Relaxed structures: Fm-3m Ag(100) on P4/nmm ZrSiSe(001)

8 cells of Ag(100) on 5 of ZrSiSe(001), with [010] along [120]; the film is strained by −1.1% and −1.1% in the plane and +1.6% along its normal. The learned potential PET-MAD placed the film on the substrate, for up to three pairs of terminations. DFT then relaxed up to 6 Å on each side of the interface, with the rest of the substrate held and the rest of the film rigid, and the same atoms of each slab alone.

The strained slab of Fm-3m Ag(100) alone (Ag48), relaxed in r2SCAN+rVV10:
48
Lattice="3.6095 7.2191 0 -7.2191 3.6095 0 0 0 24" pbc="T T F"
Ag -1.05 1.722 6.839
Ag -4.66 3.527 6.839
Ag -1.953 4.429 6.839
Ag 0.754 5.331 6.839
Ag -5.562 6.234 6.839
Ag -2.855 7.136 6.839
Ag -0.148 8.039 6.839
Ag -3.757 9.843 6.839
Ag -2.854 2.623 8.882
Ag -0.147 3.526 8.882
Ag -6.463 4.428 8.882
Ag -3.756 5.33 8.882
Ag -1.049 6.233 8.882
Ag 1.658 7.135 8.882
Ag -4.659 8.038 8.882
Ag -1.951 8.94 8.882
Ag -1.047 1.721 10.963
Ag -4.657 3.526 10.963
Ag -1.95 4.428 10.963
Ag 0.757 5.33 10.963
Ag -5.559 6.233 10.963
Ag -2.852 7.135 10.963
Ag -0.145 8.038 10.963
Ag -3.755 9.842 10.963
Ag -2.851 2.624 13.037
Ag -0.143 3.526 13.037
Ag -6.46 4.429 13.037
Ag -3.753 5.331 13.037
Ag -1.046 6.233 13.037
Ag 1.661 7.136 13.037
Ag -4.655 8.038 13.037
Ag -1.948 8.941 13.037
Ag -1.049 1.72 15.119
Ag -4.658 3.525 15.119
Ag -1.951 4.427 15.119
Ag 0.756 5.329 15.119
Ag -5.561 6.232 15.119
Ag -2.853 7.134 15.119
Ag -0.146 8.037 15.119
Ag -3.756 9.841 15.119
Ag -2.855 2.623 17.161
Ag -0.148 3.526 17.161
Ag -6.464 4.428 17.161
Ag -3.757 5.331 17.161
Ag -1.05 6.233 17.161
Ag 1.657 7.135 17.161
Ag -4.66 8.038 17.161
Ag -1.952 8.94 17.161
